Relaxed structures from a DFT study of an ordered alloy with Sc on 1 of 4 Al sites in AlN (P63mc); wurtzite structure, neutral Al3ScN4 cell of symmetry P3m1, Sc fills whole (0001) planes, in shear on (10-10) along [-12-10]

They can include metastable forms, forms that only their symmetry keeps from distorting, and reference structures, such as a clean host or a free molecule. Many lattices were held, and may come from another functional.

The crystal with its guest (Al3ScN4), relaxed in r2SCAN with the lattice free:
{"group": "P3m1", "cell": {"a": 3.194, "c": 10.267}, "sites": [["Al", "1b", "1/3", "2/3", 0.4996], ["Al", "1c", "2/3", "1/3", 0.2615], ["Al", "1c", "2/3", "1/3", 0.7377], ["N", "1b", "1/3", "2/3", 0.2065], ["N", "1b", "1/3", "2/3", 0.6847], ["N", "1c", "2/3", "1/3", 0.4465], ["N", "1c", "2/3", "1/3", 0.921], ["Sc", "1b", "1/3", "2/3", 0.9965]]}

The crystal with its guest (3 Al, 4 N and 1 Sc atoms), relaxed in r2SCAN with its shear strain held at 1.4% and its other strains free:
8
Lattice="-1.5578 0.0002 2.7669 3.193 0 0 -0.0087 10.2657 0" pbc="T T T"
N 1.611 2.12 0.922
Al 1.605 5.128 0.922
N 1.611 7.029 0.922
Sc 1.608 10.23 0.922
Al 0.019 2.685 1.845
N 0.013 4.584 1.845
Al 0.019 7.573 1.845
N 0.014 9.455 1.845

The crystal with its guest (3 Al, 4 N and 1 Sc atoms), relaxed in r2SCAN with its shear strain held at 3.5% and its other strains free:
8
Lattice="-1.4982 0.0012 2.7699 3.19 0 0 -0.0204 10.2617 0" pbc="T T T"
N 1.631 2.12 0.923
Al 1.618 5.126 0.923
N 1.631 7.027 0.92
Sc 1.625 10.225 0.92
Al 0.049 2.684 1.848
N 0.034 4.583 1.85
Al 0.048 7.571 1.846
N 0.034 9.453 1.848

The crystal with its guest (3 Al, 4 N and 1 Sc atoms), relaxed in r2SCAN with its shear strain held at 7% and its other strains free:
8
Lattice="-1.3957 0.0047 2.7805 3.1787 0 0 -0.0423 10.2477 0" pbc="T T T"
N 1.661 2.118 0.924
Al 1.635 5.12 0.927
N 1.66 7.02 0.917
Sc 1.648 10.21 0.915
Al 0.097 2.682 1.861
N 0.067 4.579 1.866
Al 0.094 7.563 1.854
N 0.068 9.444 1.859

The crystal with its guest (3 Al, 4 N and 1 Sc atoms), relaxed in r2SCAN with its shear strain held at 10.5% and its other strains free:
8
Lattice="-1.2901 0.0096 2.7965 3.161 0 0 -0.0686 10.2238 0" pbc="T T T"
N 1.685 2.115 0.926
Al 1.646 5.108 0.932
N 1.685 7.007 0.911
Sc 1.666 10.185 0.906
Al 0.143 2.677 1.88
N 0.097 4.574 1.891
Al 0.138 7.548 1.866
N 0.097 9.428 1.874

The crystal with its guest (3 Al, 4 N and 1 Sc atoms), relaxed in r2SCAN with its shear strain held at 14% and its other strains free:
8
Lattice="-1.1826 0.0147 2.8157 3.1396 0 0 -0.0967 10.1856 0" pbc="T T T"
N 1.709 2.11 0.928
Al 1.655 5.088 0.938
N 1.705 6.985 0.901
Sc 1.682 10.144 0.896
Al 0.189 2.668 1.903
N 0.126 4.563 1.922
Al 0.179 7.522 1.878
N 0.123 9.401 1.895

The crystal with its guest (3 Al, 4 N and 1 Sc atoms), relaxed in r2SCAN with its shear strain held at 17.5% and its other strains free:
8
Lattice="-1.0727 0.0198 2.8372 3.1135 0 0 -0.1086 10.1351 0" pbc="T T T"
N 1.738 2.103 0.925
Al 1.672 5.062 0.943
N 1.735 6.957 0.892
Sc 1.709 10.088 0.885
Al 0.24 2.654 1.927
Al 0.23 7.487 1.896
N 0.159 9.364 1.924
N 0.164 4.546 1.957

The crystal with its guest (3 Al, 4 N and 1 Sc atoms), relaxed in r2SCAN with its shear strain held at 24.5% and its other strains free:
8
Lattice="-0.851 0.016 2.8792 3.0574 0 0 -0.0757 9.9714 0" pbc="T T T"
N 1.826 2.077 0.901
Al 1.742 4.967 0.944
N 1.824 6.86 0.873
Sc 1.812 9.897 0.863
Al 0.358 7.355 1.945
Al 0.369 2.596 1.967
N 0.272 4.485 2.024
N 0.263 9.231 2

The crystal with its guest (3 Al, 4 N and 1 Sc atoms), relaxed in r2SCAN with its shear strain held at 22.75% and its other strains free:
8
Lattice="-0.9065 0.0187 2.8695 3.0716 0 0 -0.0893 10.0221 0" pbc="T T T"
N 1.8 2.085 0.907
Al 1.72 4.997 0.944
N 1.799 6.89 0.879
Sc 1.782 9.957 0.871
Al 0.325 7.397 1.932
Al 0.334 2.616 1.956
N 0.241 4.505 2.007
N 0.235 9.273 1.981

The crystal with its guest (3 Al, 4 N and 1 Sc atoms), relaxed in r2SCAN with its shear strain held at 21% and its other strains free:
8
Lattice="-0.962 0.0195 2.8592 3.0858 0 0 -0.0982 10.0644 0" pbc="T T T"
N 1.779 2.092 0.915
Al 1.702 5.022 0.945
N 1.776 6.915 0.882
Sc 1.755 10.006 0.876
Al 0.303 2.63 1.947
Al 0.292 7.431 1.919
N 0.214 4.521 1.991
N 0.208 9.308 1.961

The crystal with its guest (Al3ScN4), relaxed in PBEsol with the lattice free:
{"group": "P3m1", "cell": {"a": 3.2, "c": 10.24}, "sites": [["Al", "1a", 0, 0, 0.4991], ["Al", "1b", "1/3", "2/3", 0.2604], ["Al", "1b", "1/3", "2/3", 0.7381], ["N", "1a", 0, 0, 0.2057], ["N", "1a", 0, 0, 0.6854], ["N", "1b", "1/3", "2/3", 0.4464], ["N", "1b", "1/3", "2/3", 0.9225], ["Sc", "1a", 0, 0, 0.9964]]}

The crystal with its guest (3 Al, 4 N and 1 Sc atoms), relaxed in PBEsol with its shear strain held at 1.4% and its other strains free:
8
Lattice="-1.5605 0.0002 2.7718 3.1985 0 0 -0.0087 10.2392 0" pbc="T T T"
N 1.614 2.106 0.924
Al 1.608 5.111 0.924
N 1.614 7.018 0.923
Sc 1.611 10.203 0.923
Al 0.019 2.666 1.848
N 0.013 4.571 1.848
Al 0.018 7.558 1.848
N 0.013 9.446 1.848

The crystal with its guest (3 Al, 4 N and 1 Sc atoms), relaxed in PBEsol with its shear strain held at 3.5% and its other strains free:
8
Lattice="-1.5007 0.0012 2.7748 3.1953 0 0 -0.0211 10.2349 0" pbc="T T T"
N 1.635 2.105 0.924
Al 1.621 5.108 0.925
N 1.634 7.016 0.922
Sc 1.627 10.198 0.922
Al 0.047 7.555 1.85
Al 0.049 2.665 1.852
N 0.033 4.57 1.853
N 0.034 9.443 1.851

The crystal with its guest (3 Al, 4 N and 1 Sc atoms), relaxed in PBEsol with its shear strain held at 7% and its other strains free:
8
Lattice="-1.3977 0.0045 2.786 3.1834 0 0 -0.0413 10.2193 0" pbc="T T T"
N 1.666 2.104 0.925
Al 1.639 5.101 0.928
N 1.665 7.007 0.918
Sc 1.651 10.181 0.918
Al 0.097 2.662 1.864
N 0.066 4.567 1.87
Al 0.094 7.545 1.858
N 0.068 9.433 1.863

The crystal with its guest (3 Al, 4 N and 1 Sc atoms), relaxed in PBEsol with its shear strain held at 10.5% and its other strains free:
8
Lattice="-1.2919 0.0091 2.8025 3.1657 0 0 -0.0666 10.191 0" pbc="T T T"
N 1.693 2.101 0.926
Al 1.651 5.087 0.934
N 1.691 6.992 0.911
Sc 1.669 10.151 0.909
Al 0.144 2.656 1.883
N 0.096 4.559 1.897
Al 0.138 7.526 1.87
N 0.097 9.413 1.879

The crystal with its guest (3 Al, 4 N and 1 Sc atoms), relaxed in PBEsol with its shear strain held at 14% and its other strains free:
8
Lattice="-1.1832 0.015 2.8229 3.1423 0 0 -0.0884 10.1496 0" pbc="T T T"
N 1.719 2.096 0.926
Al 1.663 5.065 0.94
N 1.716 6.969 0.902
Sc 1.688 10.106 0.899
Al 0.191 2.646 1.907
N 0.127 4.547 1.93
Al 0.183 7.498 1.885
N 0.128 9.384 1.903

The crystal with its guest (3 Al, 4 N and 1 Sc atoms), relaxed in PBEsol with its shear strain held at 17.5% and its other strains free:
8
Lattice="-1.0734 0.0192 2.8443 3.1167 0 0 -0.1028 10.0915 0" pbc="T T T"
N 1.748 2.088 0.922
Al 1.68 5.033 0.945
N 1.745 6.936 0.892
Sc 1.714 10.041 0.889
Al 0.241 2.63 1.931
Al 0.231 7.455 1.903
N 0.162 9.34 1.931
N 0.163 4.529 1.965

The crystal with its guest (3 Al, 4 N and 1 Sc atoms), relaxed in PBEsol with its shear strain held at 21% and its other strains free:
8
Lattice="-0.9624 0.0196 2.8672 3.0885 0 0 -0.0985 10.011 0" pbc="T T T"
N 1.787 2.076 0.913
Al 1.708 4.987 0.946
N 1.783 6.888 0.881
Sc 1.754 9.949 0.879
Al 0.289 7.392 1.926
Al 0.3 2.602 1.955
N 0.209 4.5 2.001
N 0.208 9.276 1.967

The crystal with its guest (3 Al, 4 N and 1 Sc atoms), relaxed in PBEsol with its shear strain held at 24.5% and its other strains free:
8
Lattice="-0.8517 0.0154 2.8895 3.0611 0 0 -0.0719 9.8879 0" pbc="T T T"
N 1.836 2.059 0.896
Al 1.753 4.914 0.942
N 1.835 6.815 0.872
Sc 1.817 9.806 0.87
Al 0.365 2.557 1.975
N 0.268 4.454 2.034
Al 0.356 7.289 1.956
N 0.266 9.174 2.011

The crystal with its guest (3 Al, 4 N and 1 Sc atoms), relaxed in PBEsol with its shear strain held at 22.75% and its other strains free:
8
Lattice="-0.9068 0.0173 2.8788 3.0744 0 0 -0.0865 9.955 0" pbc="T T T"
N 1.812 2.068 0.906
Al 1.729 4.954 0.945
N 1.807 6.855 0.876
Sc 1.783 9.884 0.874
Al 0.322 7.345 1.94
Al 0.334 2.582 1.966
N 0.238 4.479 2.019
N 0.235 9.23 1.988

The crystal with its guest (3 Al, 4 N and 1 Sc atoms), relaxed in PBEsol with its shear strain held at 21.88% and its other strains free:
8
Lattice="-0.9344 0.0188 2.8732 3.0813 0 0 -0.0893 9.9836 0" pbc="T T T"
N 1.8 2.072 0.908
Al 1.719 4.971 0.945
N 1.797 6.872 0.879
Sc 1.772 9.917 0.878
Al 0.308 7.369 1.934
Al 0.317 2.593 1.959
N 0.225 4.49 2.01
N 0.225 9.253 1.979

The crystal with its guest (3 Al, 4 N and 1 Sc atoms), relaxed in PBEsol with its shear strain held at 19.3% and its other strains free:
8
Lattice="-1.0163 0.019 2.8569 3.1021 0 0 -0.0976 10.0506 0" pbc="T T T"
N 1.77 2.082 0.917
Al 1.695 5.01 0.945
N 1.766 6.912 0.886
Sc 1.736 9.994 0.886
Al 0.274 2.615 1.943
Al 0.263 7.422 1.916
N 0.188 4.514 1.984
N 0.188 9.307 1.951

The crystal with its guest (Al3ScN4), relaxed in RPBE with the lattice free:
{"group": "P3m1", "cell": {"a": 3.235, "c": 10.4}, "sites": [["Al", "1b", "1/3", "2/3", 0.4995], ["Al", "1c", "2/3", "1/3", 0.2613], ["Al", "1c", "2/3", "1/3", 0.738], ["N", "1b", "1/3", "2/3", 0.2059], ["N", "1b", "1/3", "2/3", 0.6848], ["N", "1c", "2/3", "1/3", 0.4464], ["N", "1c", "2/3", "1/3", 0.9217], ["Sc", "1b", "1/3", "2/3", 0.9963]]}

The crystal with its guest (3 Al, 4 N and 1 Sc atoms), relaxed in RPBE with its shear strain held at 1.4% and its other strains free:
8
Lattice="-1.578 0.0002 2.8029 3.2344 0 0 -0.0073 10.3988 0" pbc="T T T"
N 1.632 2.141 0.934
Al 1.627 5.195 0.934
N 1.632 7.121 0.934
Sc 1.63 10.361 0.934
Al 0.021 2.717 1.869
N 0.014 4.642 1.869
Al 0.02 7.675 1.869
N 0.014 9.584 1.869

The crystal with its guest (3 Al, 4 N and 1 Sc atoms), relaxed in RPBE with its shear strain held at 3.5% and its other strains free:
8
Lattice="-1.5177 0.001 2.8057 3.2315 0 0 -0.0189 10.395 0" pbc="T T T"
N 1.653 2.141 0.934
Al 1.639 5.193 0.935
N 1.653 7.119 0.932
Sc 1.647 10.357 0.933
Al 0.052 2.717 1.872
N 0.035 4.641 1.874
Al 0.05 7.672 1.87
N 0.036 9.582 1.872

The crystal with its guest (3 Al, 4 N and 1 Sc atoms), relaxed in RPBE with its shear strain held at 7% and its other strains free:
8
Lattice="-1.414 0.0038 2.8163 3.2203 0 0 -0.0366 10.3816 0" pbc="T T T"
N 1.686 2.139 0.935
Al 1.658 5.186 0.939
N 1.686 7.112 0.929
Sc 1.674 10.342 0.928
Al 0.103 2.714 1.884
N 0.071 4.638 1.89
Al 0.101 7.664 1.878
N 0.073 9.573 1.883

The crystal with its guest (3 Al, 4 N and 1 Sc atoms), relaxed in RPBE with its shear strain held at 10.5% and its other strains free:
8
Lattice="-1.3074 0.0075 2.8322 3.2032 0 0 -0.0581 10.3582 0" pbc="T T T"
N 1.714 2.135 0.935
Al 1.672 5.175 0.944
N 1.714 7.099 0.923
Sc 1.694 10.317 0.922
Al 0.154 2.709 1.901
N 0.105 4.631 1.915
Al 0.149 7.649 1.89
N 0.105 9.557 1.9

The crystal with its guest (3 Al, 4 N and 1 Sc atoms), relaxed in RPBE with its shear strain held at 14% and its other strains free:
8
Lattice="-1.1984 0.0119 2.8517 3.1813 0 0 -0.0796 10.3232 0" pbc="T T T"
N 1.741 2.13 0.936
N 1.739 7.079 0.913
Sc 1.714 10.279 0.912
Al 1.685 5.157 0.951
Al 0.204 2.701 1.923
N 0.138 4.62 1.946
Al 0.195 7.626 1.903
N 0.137 9.532 1.922

The crystal with its guest (3 Al, 4 N and 1 Sc atoms), relaxed in RPBE with its shear strain held at 17.5% and its other strains free:
8
Lattice="-1.0873 0.0162 2.8729 3.1553 0 0 -0.0921 10.2765 0" pbc="T T T"
N 1.77 2.123 0.933
N 1.768 7.052 0.904
Sc 1.742 10.227 0.902
Al 1.7 5.133 0.955
Al 0.256 2.688 1.946
Al 0.247 7.593 1.92
N 0.175 4.605 1.98
N 0.175 9.498 1.951

The crystal with its guest (3 Al, 4 N and 1 Sc atoms), relaxed in RPBE with its shear strain held at 24.5% and its other strains free:
8
Lattice="-0.8623 0.0151 2.9134 3.0975 0 0 -0.0713 10.1329 0" pbc="T T T"
N 1.85 2.099 0.911
N 1.85 6.967 0.884
Sc 1.837 10.061 0.879
Al 1.763 5.051 0.957
Al 0.379 2.639 1.987
N 0.277 4.552 2.047
Al 0.37 7.48 1.966
N 0.274 9.383 2.023

The crystal with its guest (3 Al, 4 N and 1 Sc atoms), relaxed in RPBE with its shear strain held at 22.75% and its other strains free:
8
Lattice="-0.9187 0.0169 2.9043 3.1122 0 0 -0.0853 10.1775 0" pbc="T T T"
N 1.826 2.107 0.919
N 1.824 6.994 0.889
Sc 1.805 10.113 0.887
Al 1.741 5.077 0.958
Al 0.346 2.655 1.978
N 0.247 4.569 2.031
Al 0.335 7.517 1.953
N 0.245 9.42 2.004

The crystal with its guest (3 Al, 4 N and 1 Sc atoms), relaxed in RPBE with its shear strain held at 21% and its other strains free:
8
Lattice="-0.9751 0.0171 2.8941 3.1271 0 0 -0.0871 10.2131 0" pbc="T T T"
N 1.808 2.113 0.923
N 1.807 7.015 0.895
Sc 1.783 10.154 0.892
Al 1.728 5.097 0.958
Al 0.307 7.545 1.942
Al 0.317 2.667 1.967
N 0.224 4.582 2.015
N 0.221 9.448 1.985
